Relaxed structures from a DFT study of B at the Σ11 (113)[1-10] symmetric tilt grain boundary in fcc Rh

They can include metastable forms and reference structures, such as a clean host or a free molecule. Learned potentials proposed many of the starting structures, and made any amorphous part.

A periodic cell (BRh168), relaxed in r2SCAN with the first 21 atoms held:
169
Lattice="9.4061 4.4566 0 0 8.9132 0 0 0 27.7499" pbc="T T T"
Rh 1.344 3.24 0
Rh 4.031 3.24 0
Rh 6.719 3.24 0
Rh 0 7.696 0
Rh 2.687 7.696 0
Rh 5.375 7.696 0
Rh 8.062 7.696 0
Rh 0 1.211 1.266
Rh 1.344 5.667 1.266
Rh 4.031 5.668 1.266
Rh 6.719 5.668 1.266
Rh 2.687 10.124 1.266
Rh 5.375 10.124 1.266
Rh 8.062 10.124 1.266
Rh 0 1.211 26.484
Rh 1.344 5.667 26.484
Rh 4.031 5.668 26.484
Rh 6.719 5.668 26.484
Rh 2.687 10.124 26.484
Rh 5.375 10.124 26.484
Rh 8.062 10.124 26.484
Rh 2.686 3.651 2.323
Rh 5.373 3.651 2.323
Rh 1.342 8.107 2.323
Rh 4.029 8.107 2.323
Rh 6.717 8.107 2.322
Rh 9.405 8.107 2.323
Rh 8.06 12.564 2.322
Rh 1.343 1.631 3.502
Rh 0 6.087 3.503
Rh 2.687 6.088 3.504
Rh 5.374 6.087 3.503
Rh 8.061 6.087 3.502
Rh 4.031 10.544 3.502
Rh 6.718 10.544 3.502
Rh 1.343 4.055 4.64
Rh 4.029 4.055 4.64
Rh 6.717 4.055 4.638
Rh 2.686 8.512 4.639
Rh 5.373 8.512 4.638
Rh 8.061 8.512 4.638
Rh 9.405 12.968 4.638
Rh 2.685 2.031 5.783
Rh 1.342 6.489 5.785
Rh 4.029 6.489 5.785
Rh 6.715 6.488 5.783
Rh 9.404 6.488 5.782
Rh 5.372 10.945 5.782
Rh 8.061 10.944 5.783
Rh 2.686 4.465 6.928
Rh 5.373 4.465 6.928
Rh 8.062 4.464 6.926
Rh 1.343 8.921 6.928
Rh 4.029 8.921 6.927
Rh 6.716 8.921 6.926
Rh 9.405 8.922 6.928
Rh 1.341 2.439 8.069
Rh 4.032 2.439 8.069
Rh 0.001 6.898 8.074
Rh 2.687 6.897 8.075
Rh 5.372 6.899 8.074
Rh 8.056 6.897 8.063
Rh 6.723 11.354 8.063
Rh 1.342 4.872 9.221
Rh 4.029 4.872 9.221
Rh 6.72 4.875 9.215
Rh 9.403 4.872 9.216
Rh 2.686 9.325 9.214
Rh 5.374 9.329 9.216
Rh 8.058 9.332 9.215
Rh 2.685 2.833 10.334
Rh 5.381 2.845 10.335
Rh 9.394 7.302 10.335
Rh 1.341 7.294 10.362
Rh 4.03 7.294 10.362
Rh 6.717 7.302 10.356
Rh 8.059 11.759 10.356
Rh 1.34 0.813 11.525
Rh 2.686 5.283 11.523
Rh 5.392 5.284 11.522
Rh 8.061 5.287 11.537
Rh 4.032 9.726 11.525
Rh 6.717 9.744 11.537
Rh 9.386 9.74 11.522
Rh 1.302 3.214 12.583
Rh 4.067 3.215 12.583
Rh 6.718 3.267 12.603
Rh 2.684 7.737 12.6
Rh 5.379 7.729 12.598
Rh 8.057 7.724 12.603
Rh 9.397 12.185 12.598
B 2.684 4.184 13.875
Rh 1.293 5.739 13.874
Rh 4.075 5.739 13.874
Rh 6.718 5.691 13.873
Rh 9.392 5.677 13.873
Rh 2.684 10.116 13.873
Rh 5.381 10.134 13.874
Rh 8.056 10.147 13.873
Rh 6.718 3.267 15.146
Rh 2.684 7.737 15.15
Rh 8.057 7.724 15.146
Rh 1.301 3.214 15.166
Rh 4.067 3.215 15.166
Rh 5.378 7.729 15.152
Rh 9.396 12.185 15.151
Rh 1.34 0.814 16.223
Rh 2.686 5.284 16.225
Rh 5.392 5.285 16.226
Rh 8.061 5.288 16.211
Rh 4.032 9.727 16.223
Rh 6.717 9.745 16.211
Rh 9.386 9.742 16.226
Rh 2.686 2.833 17.415
Rh 5.382 2.846 17.413
Rh 1.341 7.294 17.387
Rh 4.03 7.294 17.387
Rh 6.717 7.303 17.393
Rh 9.395 7.302 17.413
Rh 8.059 11.759 17.393
Rh 1.342 4.871 18.528
Rh 4.029 4.871 18.528
Rh 6.72 4.874 18.535
Rh 9.403 4.871 18.534
Rh 2.686 9.324 18.536
Rh 5.374 9.328 18.534
Rh 8.058 9.331 18.535
Rh 1.341 2.44 19.68
Rh 4.032 2.44 19.68
Rh 0.001 6.899 19.675
Rh 2.686 6.897 19.674
Rh 5.372 6.899 19.675
Rh 8.056 6.897 19.686
Rh 6.723 11.354 19.686
Rh 2.686 4.465 20.821
Rh 5.372 4.465 20.821
Rh 8.061 4.465 20.823
Rh 1.342 8.921 20.822
Rh 4.029 8.921 20.822
Rh 6.716 8.921 20.823
Rh 9.405 8.922 20.821
Rh 2.685 2.03 21.967
Rh 1.342 6.488 21.965
Rh 4.028 6.488 21.965
Rh 6.715 6.487 21.966
Rh 9.404 6.487 21.967
Rh 5.372 10.944 21.967
Rh 8.061 10.944 21.966
Rh 1.342 4.057 23.109
Rh 4.029 4.057 23.109
Rh 6.717 4.056 23.111
Rh 2.686 8.514 23.11
Rh 5.373 8.513 23.111
Rh 8.061 8.513 23.111
Rh 9.405 12.97 23.111
Rh 1.342 1.631 24.248
Rh 2.686 6.088 24.247
Rh 5.373 6.087 24.247
Rh 8.061 6.087 24.248
Rh 4.03 10.544 24.248
Rh 6.718 10.544 24.248
Rh 9.405 10.544 24.247
Rh 2.685 3.65 25.427
Rh 5.372 3.649 25.428
Rh 1.342 8.106 25.428
Rh 4.029 8.106 25.428
Rh 6.716 8.106 25.428
Rh 9.404 8.106 25.427
Rh 8.06 12.562 25.428

A periodic cell (BRh168), relaxed in r2SCAN with the first 21 atoms held:
169
Lattice="9.4061 4.4566 0 0 8.9132 0 0 0 27.7499" pbc="T T T"
Rh 1.344 3.24 0
Rh 4.031 3.24 0
Rh 6.719 3.24 0
Rh 0 7.696 0
Rh 2.687 7.696 0
Rh 5.375 7.696 0
Rh 8.062 7.696 0
Rh 0 1.211 1.266
Rh 1.344 5.667 1.266
Rh 4.031 5.668 1.266
Rh 6.719 5.668 1.266
Rh 2.687 10.124 1.266
Rh 5.375 10.124 1.266
Rh 8.062 10.124 1.266
Rh 0 1.211 26.484
Rh 1.344 5.667 26.484
Rh 4.031 5.668 26.484
Rh 6.719 5.668 26.484
Rh 2.687 10.124 26.484
Rh 5.375 10.124 26.484
Rh 8.062 10.124 26.484
Rh 2.686 3.65 2.323
Rh 5.372 3.65 2.32
Rh 1.342 8.105 2.322
Rh 4.03 8.106 2.322
Rh 6.718 8.106 2.321
Rh 9.405 8.107 2.322
Rh 8.06 12.563 2.322
Rh 1.343 1.628 3.501
Rh 0 6.084 3.502
Rh 2.686 6.084 3.503
Rh 5.374 6.087 3.501
Rh 8.062 6.087 3.501
Rh 4.031 10.543 3.501
Rh 6.718 10.544 3.501
Rh 1.343 4.05 4.641
Rh 4.031 4.053 4.637
Rh 6.714 4.054 4.637
Rh 2.689 8.505 4.634
Rh 5.377 8.51 4.638
Rh 8.06 8.51 4.637
Rh 9.402 12.962 4.634
Rh 2.695 2.019 5.777
Rh 1.342 6.479 5.78
Rh 4.03 6.483 5.782
Rh 6.712 6.486 5.783
Rh 9.395 6.476 5.778
Rh 5.378 10.943 5.783
Rh 8.059 10.94 5.782
Rh 2.697 4.466 6.932
Rh 5.375 4.465 6.928
Rh 8.053 4.46 6.915
Rh 1.343 8.898 6.908
Rh 4.038 8.916 6.915
Rh 6.716 8.921 6.927
Rh 9.394 8.924 6.932
Rh 1.343 2.477 7.989
Rh 4.058 2.44 8.068
Rh 0.002 6.879 8.075
Rh 2.685 6.878 8.075
Rh 5.371 6.894 8.081
Rh 8.036 6.897 8.068
Rh 6.722 11.35 8.081
Rh 9.313 4.783 9.198
Rh 1.342 4.885 9.228
Rh 4.039 4.871 9.219
Rh 6.7 4.87 9.235
Rh 2.777 9.24 9.199
Rh 5.391 9.326 9.234
Rh 8.052 9.328 9.219
B 1.342 1.599 9.839
Rh 5.39 2.821 10.378
Rh 2.777 2.913 10.412
Rh 1.342 7.266 10.389
Rh 4.038 7.275 10.39
Rh 6.7 7.279 10.379
Rh 9.313 7.369 10.412
Rh 8.052 11.732 10.39
Rh 0.001 5.269 11.575
Rh 2.685 5.269 11.574
Rh 5.371 5.259 11.565
Rh 8.037 5.257 11.583
Rh 4.055 9.713 11.583
Rh 6.721 9.715 11.565
Rh 1.343 0.763 11.696
Rh 4.044 3.24 12.65
Rh 6.716 3.237 12.635
Rh 2.702 7.685 12.633
Rh 5.374 7.694 12.635
Rh 8.046 7.697 12.65
Rh 9.388 12.143 12.633
Rh 1.342 3.268 12.657
Rh 1.341 5.679 13.902
Rh 4.032 5.673 13.903
Rh 6.711 5.669 13.902
Rh 9.389 5.683 13.917
Rh 2.7 10.139 13.917
Rh 5.377 10.126 13.902
Rh 8.057 10.13 13.902
Rh 1.342 3.251 15.173
Rh 4.032 3.255 15.173
Rh 6.716 3.25 15.164
Rh 2.687 7.708 15.163
Rh 5.373 7.707 15.164
Rh 8.058 7.712 15.172
Rh 9.403 12.165 15.163
Rh 1.344 0.812 16.226
Rh 0 5.27 16.225
Rh 2.687 5.27 16.225
Rh 5.375 5.271 16.225
Rh 8.061 5.269 16.226
Rh 4.032 9.726 16.226
Rh 6.718 9.728 16.225
Rh 0 2.833 17.405
Rh 2.686 2.833 17.405
Rh 5.374 2.834 17.403
Rh 1.343 7.289 17.4
Rh 4.031 7.29 17.402
Rh 6.718 7.291 17.403
Rh 8.061 11.746 17.402
Rh 1.343 4.866 18.541
Rh 4.03 4.865 18.541
Rh 6.717 4.865 18.541
Rh 9.405 4.865 18.541
Rh 2.688 9.321 18.541
Rh 5.375 9.322 18.541
Rh 8.062 9.322 18.541
Rh 1.344 2.435 19.685
Rh 4.032 2.435 19.684
Rh 0 6.892 19.682
Rh 2.687 6.892 19.682
Rh 5.374 6.892 19.683
Rh 8.062 6.891 19.683
Rh 6.719 11.348 19.682
Rh 2.686 4.459 20.827
Rh 5.374 4.459 20.827
Rh 8.061 4.459 20.826
Rh 1.343 8.915 20.827
Rh 4.03 8.915 20.827
Rh 6.718 8.915 20.828
Rh 9.405 8.916 20.827
Rh 2.686 2.026 21.97
Rh 1.342 6.483 21.97
Rh 4.029 6.483 21.97
Rh 6.717 6.483 21.97
Rh 9.404 6.483 21.97
Rh 5.373 10.939 21.97
Rh 8.061 10.94 21.97
Rh 1.343 4.053 23.113
Rh 4.03 4.053 23.113
Rh 6.718 4.053 23.113
Rh -0.001 8.509 23.113
Rh 2.687 8.509 23.113
Rh 5.374 8.509 23.113
Rh 8.061 8.509 23.113
Rh 1.343 1.629 24.25
Rh -0.001 6.085 24.249
Rh 2.686 6.085 24.249
Rh 5.374 6.085 24.249
Rh 8.062 6.085 24.25
Rh 4.03 10.542 24.25
Rh 6.718 10.542 24.25
Rh 2.686 3.648 25.429
Rh 5.373 3.648 25.43
Rh 1.342 8.105 25.429
Rh 4.029 8.105 25.429
Rh 6.717 8.105 25.429
Rh 9.404 8.105 25.429
Rh 8.06 12.562 25.429

A periodic cell (BRh168), relaxed in r2SCAN with the first 21 atoms held:
169
Lattice="9.4061 4.4566 0 0 8.9132 0 0 0 27.7499" pbc="T T T"
Rh 1.344 3.24 0
Rh 4.031 3.24 0
Rh 6.719 3.24 0
Rh 0 7.696 0
Rh 2.687 7.696 0
Rh 5.375 7.696 0
Rh 8.062 7.696 0
Rh 0 1.211 1.266
Rh 1.344 5.667 1.266
Rh 4.031 5.668 1.266
Rh 6.719 5.668 1.266
Rh 2.687 10.124 1.266
Rh 5.375 10.124 1.266
Rh 8.062 10.124 1.266
Rh 0 1.211 26.484
Rh 1.344 5.667 26.484
Rh 4.031 5.668 26.484
Rh 6.719 5.668 26.484
Rh 2.687 10.124 26.484
Rh 5.375 10.124 26.484
Rh 8.062 10.124 26.484
Rh 2.686 3.651 2.321
Rh 5.373 3.651 2.32
Rh 1.342 8.107 2.321
Rh 4.03 8.108 2.321
Rh 6.717 8.108 2.321
Rh 9.405 8.108 2.321
Rh 8.06 12.564 2.321
Rh 1.343 1.632 3.501
Rh 0 6.089 3.501
Rh 2.687 6.088 3.501
Rh 5.374 6.089 3.501
Rh 8.061 6.089 3.499
Rh 4.031 10.545 3.501
Rh 6.719 10.545 3.499
Rh 1.343 4.057 4.637
Rh 4.03 4.057 4.637
Rh 6.716 4.057 4.634
Rh 2.686 8.512 4.636
Rh 5.375 8.513 4.635
Rh 8.063 8.514 4.634
Rh 9.403 12.97 4.636
Rh 2.685 2.033 5.776
Rh 1.342 6.489 5.78
Rh 4.029 6.489 5.78
Rh 6.717 6.492 5.78
Rh 9.404 6.492 5.779
Rh 5.373 10.948 5.779
Rh 8.06 10.949 5.78
Rh 2.686 4.466 6.926
Rh 5.375 4.468 6.922
Rh 8.058 4.469 6.921
Rh 1.34 8.92 6.918
Rh 4.032 8.919 6.918
Rh 6.72 8.926 6.922
Rh 9.403 8.925 6.922
Rh 1.332 2.435 8.061
Rh 4.042 2.435 8.061
Rh 2.687 6.895 8.067
Rh 5.376 6.9 8.066
Rh 8.056 6.903 8.066
Rh 6.724 11.36 8.066
Rh 9.404 11.357 8.065
Rh 1.329 4.884 9.216
Rh 4.043 4.883 9.216
Rh 6.719 4.881 9.213
Rh 9.396 4.877 9.199
Rh 2.687 9.317 9.189
Rh 5.381 9.334 9.199
Rh 8.06 9.337 9.213
Rh 2.685 2.896 10.256
Rh 5.401 2.851 10.349
Rh 9.376 7.308 10.349
Rh 1.344 7.29 10.355
Rh 4.027 7.29 10.355
Rh 6.711 7.303 10.358
Rh 8.066 11.759 10.358
Rh 1.253 0.749 11.495
Rh 2.686 5.298 11.54
Rh 5.382 5.283 11.528
Rh 8.047 5.283 11.548
Rh 4.119 9.663 11.495
Rh 6.731 9.739 11.548
Rh 9.396 9.739 11.528
B 2.685 2.042 12.108
Rh 6.736 3.252 12.612
Rh 2.686 7.695 12.62
Rh 5.379 7.706 12.626
Rh 8.041 7.708 12.612
Rh 9.398 12.162 12.626
Rh 1.253 3.341 12.691
Rh 4.119 3.341 12.691
Rh 1.342 5.707 13.894
Rh 4.025 5.707 13.894
Rh 6.71 5.68 13.884
Rh 9.375 5.67 13.903
Rh 5.398 10.127 13.904
Rh 8.064 10.136 13.885
Rh 2.684 10.093 13.99
Rh 1.331 3.255 15.197
Rh 4.037 3.255 15.197
Rh 6.718 3.255 15.154
Rh 2.684 7.717 15.167
Rh 5.375 7.709 15.16
Rh 8.057 7.712 15.155
Rh 9.399 12.166 15.16
Rh 1.329 0.813 16.242
Rh 2.686 5.276 16.221
Rh 5.378 5.274 16.22
Rh 8.056 5.274 16.22
Rh 4.043 9.726 16.242
Rh 6.722 9.73 16.22
Rh 9.4 9.731 16.22
Rh 2.686 2.834 17.41
Rh 5.38 2.836 17.407
Rh 1.339 7.291 17.401
Rh 4.032 7.291 17.401
Rh 6.718 7.294 17.401
Rh 9.398 7.292 17.407
Rh 8.06 11.751 17.401
Rh 1.342 4.868 18.539
Rh 4.03 4.868 18.539
Rh 6.717 4.87 18.539
Rh 9.4 4.867 18.545
Rh 2.686 9.322 18.545
Rh 5.377 9.324 18.544
Rh 8.061 9.327 18.539
Rh 1.342 2.437 19.685
Rh 4.032 2.437 19.685
Rh 2.687 6.893 19.681
Rh 5.374 6.894 19.682
Rh 8.06 6.895 19.685
Rh 6.719 11.352 19.685
Rh 9.405 11.351 19.682
Rh -0.001 4.461 20.827
Rh 2.686 4.461 20.826
Rh 5.373 4.461 20.827
Rh 8.059 4.461 20.828
Rh 1.341 8.917 20.827
Rh 4.031 8.917 20.827
Rh 6.719 8.918 20.828
Rh 2.685 2.028 21.97
Rh 1.342 6.485 21.969
Rh 4.029 6.485 21.97
Rh 6.715 6.485 21.972
Rh 9.403 6.484 21.972
Rh 5.374 10.941 21.972
Rh 8.061 10.941 21.972
Rh 1.343 4.054 23.113
Rh 4.029 4.054 23.113
Rh 6.717 4.054 23.114
Rh 2.686 8.511 23.113
Rh 5.373 8.511 23.114
Rh 8.061 8.511 23.114
Rh 9.405 12.967 23.114
Rh 1.343 1.629 24.25
Rh 2.686 6.086 24.249
Rh 4.03 10.542 24.25
Rh -0.001 6.086 24.25
Rh 5.373 6.086 24.25
Rh 8.061 6.086 24.25
Rh 6.718 10.542 24.25
Rh 2.686 3.648 25.429
Rh 5.372 3.649 25.43
Rh 1.342 8.105 25.43
Rh 4.029 8.105 25.43
Rh 6.717 8.105 25.429
Rh 9.404 8.105 25.43
Rh 8.06 12.562 25.429

A periodic cell (BRh168), relaxed in r2SCAN with the first 21 atoms held:
169
Lattice="9.4061 4.4566 0 0 8.9132 0 0 0 27.7499" pbc="T T T"
Rh 1.344 3.24 0
Rh 4.031 3.24 0
Rh 6.719 3.24 0
Rh 0 7.696 0
Rh 2.687 7.696 0
Rh 5.375 7.696 0
Rh 8.062 7.696 0
Rh 0 1.211 1.266
Rh 1.344 5.667 1.266
Rh 4.031 5.668 1.266
Rh 6.719 5.668 1.266
Rh 2.687 10.124 1.266
Rh 5.375 10.124 1.266
Rh 8.062 10.124 1.266
Rh 0 1.211 26.484
Rh 1.344 5.667 26.484
Rh 4.031 5.668 26.484
Rh 6.719 5.668 26.484
Rh 2.687 10.124 26.484
Rh 5.375 10.124 26.484
Rh 8.062 10.124 26.484
Rh 2.687 3.649 2.321
Rh 5.375 3.65 2.319
Rh 1.342 8.106 2.321
Rh 4.029 8.107 2.321
Rh 6.716 8.107 2.319
Rh 9.404 8.106 2.321
Rh 8.061 12.564 2.321
Rh 1.344 1.628 3.501
Rh 0 6.087 3.501
Rh 2.687 6.087 3.502
Rh 5.374 6.087 3.499
Rh 8.062 6.087 3.501
Rh 4.032 10.543 3.501
Rh 6.72 10.544 3.499
Rh 1.343 4.052 4.633
Rh 4.033 4.054 4.633
Rh 6.718 4.056 4.636
Rh 0 8.51 4.637
Rh 2.686 8.51 4.637
Rh 5.374 8.513 4.636
Rh 8.059 8.511 4.633
Rh 2.69 2.026 5.777
Rh 1.342 6.484 5.781
Rh 4.033 6.488 5.779
Rh 6.714 6.489 5.781
Rh 9.402 6.482 5.777
Rh 5.376 10.946 5.781
Rh 8.058 10.945 5.778
Rh 2.702 4.452 6.91
Rh 5.38 4.464 6.924
Rh 8.059 4.463 6.923
Rh 1.343 8.914 6.921
Rh 4.033 8.919 6.924
Rh 6.712 8.921 6.924
Rh 9.39 8.908 6.91
Rh 1.344 2.42 8.053
Rh 4.038 2.438 8.064
Rh 2.703 6.906 8.069
Rh 5.377 6.899 8.072
Rh 8.056 6.894 8.064
Rh 6.717 11.356 8.071
Rh 9.391 11.363 8.069
Rh 1.343 4.925 9.093
Rh 0.003 0.401 9.215
Rh 4.056 4.875 9.21
Rh 6.723 4.87 9.225
Rh 2.684 9.313 9.215
Rh 5.37 9.326 9.225
Rh 8.037 9.332 9.21
Rh 2.768 2.766 10.341
Rh 9.324 7.223 10.341
Rh 5.39 2.838 10.37
Rh 1.342 7.307 10.365
Rh 4.036 7.297 10.36
Rh 6.702 7.295 10.37
Rh 8.056 11.754 10.361
B 1.344 4.104 10.926
Rh 1.344 0.779 11.554
Rh 2.782 5.348 11.608
Rh 5.394 5.256 11.555
Rh 8.057 5.264 11.569
Rh 4.037 9.72 11.568
Rh 6.7 9.713 11.556
Rh 9.312 9.805 11.608
Rh 4.064 3.238 12.641
Rh 6.724 3.243 12.624
Rh 0 7.723 12.634
Rh 2.685 7.722 12.633
Rh 5.367 7.7 12.624
Rh 8.028 7.695 12.641
Rh 1.342 3.159 12.724
Rh 1.341 5.699 13.931
Rh 4.036 5.674 13.913
Rh 6.716 5.669 13.898
Rh 9.396 5.665 13.901
Rh 2.693 10.12 13.901
Rh 5.373 10.126 13.898
Rh 8.053 10.13 13.912
Rh 6.716 3.248 15.159
Rh 1.342 3.274 15.212
Rh 4.029 3.251 15.168
Rh 2.686 7.714 15.164
Rh 5.374 7.704 15.158
Rh 8.06 7.708 15.167
Rh 9.403 12.171 15.164
Rh 1.343 0.815 16.229
Rh 2.694 5.276 16.231
Rh 5.381 5.269 16.226
Rh 8.061 5.27 16.224
Rh 4.033 9.726 16.224
Rh 6.713 9.725 16.226
Rh 9.4 9.732 16.231
Rh 2.692 2.831 17.408
Rh 5.376 2.834 17.403
Rh 1.343 7.291 17.405
Rh 4.032 7.292 17.401
Rh 6.715 7.291 17.403
Rh 9.399 7.288 17.408
Rh 8.059 11.749 17.401
Rh 1.343 4.866 18.542
Rh 4.033 4.867 18.542
Rh 6.719 4.867 18.543
Rh 9.405 4.866 18.542
Rh 2.687 9.323 18.542
Rh 5.373 9.324 18.543
Rh 8.059 9.324 18.542
Rh 1.344 2.436 19.685
Rh 4.032 2.436 19.686
Rh 0 6.893 19.683
Rh 2.688 6.893 19.682
Rh 5.375 6.894 19.683
Rh 8.061 6.893 19.686
Rh 6.719 11.35 19.684
Rh 2.687 4.459 20.827
Rh 5.375 4.46 20.829
Rh 8.062 4.46 20.828
Rh 1.343 8.916 20.827
Rh 4.03 8.916 20.828
Rh 6.717 8.916 20.829
Rh 9.405 8.916 20.827
Rh 2.686 2.026 21.971
Rh 1.342 6.484 21.97
Rh 4.029 6.484 21.97
Rh 6.716 6.483 21.972
Rh 9.404 6.483 21.971
Rh 5.374 10.94 21.972
Rh 8.061 10.94 21.97
Rh 1.343 4.054 23.113
Rh 4.03 4.053 23.114
Rh 6.718 4.053 23.114
Rh -0.001 8.51 23.113
Rh 2.686 8.51 23.114
Rh 5.373 8.51 23.114
Rh 8.061 8.51 23.113
Rh 1.343 1.629 24.25
Rh -0.001 6.085 24.25
Rh 2.686 6.085 24.25
Rh 5.374 6.085 24.25
Rh 8.062 6.085 24.25
Rh 4.03 10.542 24.251
Rh 6.718 10.542 24.25
Rh 2.686 3.648 25.43
Rh 5.373 3.648 25.43
Rh 1.342 8.105 25.43
Rh 4.029 8.105 25.43
Rh 6.717 8.105 25.429
Rh 9.404 8.105 25.429
Rh 8.061 12.562 25.43

A periodic cell (BRh167), relaxed in r2SCAN with the first 21 atoms held:
168
Lattice="9.4061 4.4566 0 0 8.9132 0 0 0 27.7499" pbc="T T T"
Rh 1.344 3.24 0
Rh 4.031 3.24 0
Rh 6.719 3.24 0
Rh 0 7.696 0
Rh 2.687 7.696 0
Rh 5.375 7.696 0
Rh 8.062 7.696 0
Rh 0 1.211 1.266
Rh 1.344 5.667 1.266
Rh 4.031 5.668 1.266
Rh 6.719 5.668 1.266
Rh 2.687 10.124 1.266
Rh 5.375 10.124 1.266
Rh 8.062 10.124 1.266
Rh 0 1.211 26.484
Rh 1.344 5.667 26.484
Rh 4.031 5.668 26.484
Rh 6.719 5.668 26.484
Rh 2.687 10.124 26.484
Rh 5.375 10.124 26.484
Rh 8.062 10.124 26.484
Rh 2.684 3.649 2.327
Rh 5.372 3.649 2.328
Rh 1.341 8.104 2.326
Rh 4.029 8.105 2.328
Rh 6.716 8.106 2.33
Rh 9.402 8.106 2.327
Rh 8.058 12.561 2.328
Rh 1.341 1.627 3.507
Rh 2.685 6.083 3.509
Rh 5.373 6.084 3.51
Rh 8.059 6.084 3.509
Rh 4.029 10.541 3.509
Rh 6.714 10.541 3.512
Rh 9.402 10.539 3.509
Rh 1.338 4.05 4.649
Rh 6.714 4.05 4.649
Rh 4.025 4.05 4.647
Rh 2.683 8.506 4.645
Rh 5.37 8.507 4.649
Rh 8.057 8.508 4.649
Rh 9.401 12.962 4.645
Rh 2.679 2.025 5.792
Rh 1.336 6.482 5.795
Rh 4.024 6.479 5.793
Rh 6.718 6.482 5.802
Rh 9.401 6.481 5.791
Rh 5.361 10.939 5.805
Rh 8.053 10.936 5.795
Rh 2.678 4.457 6.944
Rh 5.368 4.453 6.94
Rh 8.058 4.454 6.936
Rh 1.337 8.914 6.941
Rh 4.019 8.913 6.937
Rh 6.71 8.912 6.943
Rh 9.4 8.913 6.944
Rh 1.338 2.433 8.09
Rh 4.02 2.432 8.091
Rh 2.677 6.888 8.087
Rh 5.361 6.881 8.075
Rh 8.057 6.885 8.085
Rh 6.711 11.341 8.089
Rh 9.398 11.341 8.088
Rh 4.021 4.861 9.235
Rh 6.712 4.852 9.231
Rh 9.404 4.862 9.226
Rh 2.672 9.326 9.234
Rh 5.358 9.31 9.233
Rh 8.059 9.315 9.245
Rh 1.336 4.867 9.258
Rh 6.705 7.293 10.342
Rh 0.016 2.821 10.368
Rh 2.649 2.84 10.399
Rh 5.353 2.836 10.371
Rh 1.33 7.284 10.386
Rh 4.013 7.289 10.368
Rh 8.054 11.736 10.373
Rh 5.366 5.276 11.547
Rh 8.069 5.258 11.522
Rh 4.006 9.748 11.547
Rh 6.697 9.727 11.534
Rh 1.339 0.846 11.563
Rh 0.026 5.218 11.567
Rh 2.685 5.25 11.551
Rh 3.987 3.253 12.605
Rh 6.702 3.253 12.603
Rh 8.029 7.62 12.571
Rh 2.68 7.722 12.61
Rh 5.355 7.718 12.604
Rh 9.389 12.184 12.607
B 0.102 4.126 13.587
Rh 0.003 1.222 13.852
Rh 1.383 5.729 13.869
Rh 4.027 5.671 13.862
Rh 6.708 5.673 13.873
Rh 2.686 10.147 13.855
Rh 5.371 10.134 13.87
Rh 8.034 10.15 13.878
Rh 1.366 3.255 14.982
Rh 4.03 3.257 15.128
Rh 6.721 3.269 15.146
Rh 0 7.738 15.14
Rh 2.704 7.733 15.149
Rh 5.38 7.718 15.14
Rh 8.059 7.703 15.139
Rh 1.354 0.848 16.167
Rh 0.015 5.286 16.206
Rh 2.695 5.28 16.2
Rh 5.378 5.282 16.198
Rh 8.069 5.279 16.206
Rh 4.037 9.745 16.204
Rh 6.716 9.738 16.21
Rh 0.023 2.842 17.372
Rh 2.696 2.847 17.384
Rh 5.378 2.845 17.377
Rh 1.351 7.298 17.374
Rh 4.038 7.299 17.381
Rh 6.723 7.302 17.384
Rh 8.069 11.754 17.379
Rh 0.011 0.416 18.514
Rh 1.351 4.874 18.513
Rh 4.037 4.874 18.517
Rh 6.725 4.872 18.518
Rh 2.69 9.331 18.513
Rh 5.378 9.329 18.522
Rh 8.071 9.329 18.513
Rh 1.351 2.444 19.658
Rh 4.038 2.443 19.664
Rh 0.007 6.9 19.663
Rh 2.694 6.9 19.664
Rh 5.381 6.898 19.669
Rh 8.076 6.901 19.651
Rh 6.726 11.356 19.665
Rh 0.005 4.467 20.809
Rh 2.692 4.466 20.811
Rh 5.381 4.466 20.81
Rh 8.069 4.467 20.809
Rh 1.348 8.923 20.809
Rh 4.034 8.921 20.811
Rh 6.724 8.923 20.807
Rh 0.004 2.032 21.956
Rh 2.689 2.032 21.957
Rh 1.347 6.489 21.956
Rh 4.034 6.488 21.957
Rh 6.726 6.49 21.952
Rh 5.375 10.946 21.951
Rh 8.065 10.945 21.956
Rh 1.346 4.057 23.102
Rh 4.034 4.057 23.103
Rh 6.722 4.058 23.1
Rh 0.002 8.514 23.102
Rh 2.69 8.514 23.103
Rh 5.377 8.514 23.101
Rh 8.065 8.514 23.101
Rh 1.345 1.632 24.242
Rh 0.001 6.088 24.242
Rh 2.688 6.088 24.242
Rh 5.376 6.088 24.242
Rh 8.063 6.089 24.241
Rh 4.033 10.545 24.242
Rh 6.719 10.545 24.241
Rh 2.687 3.65 25.423
Rh 5.375 3.65 25.423
Rh 1.343 8.107 25.423
Rh 4.031 8.107 25.423
Rh 6.718 8.107 25.422
Rh 9.405 8.107 25.424
Rh 8.061 12.563 25.422
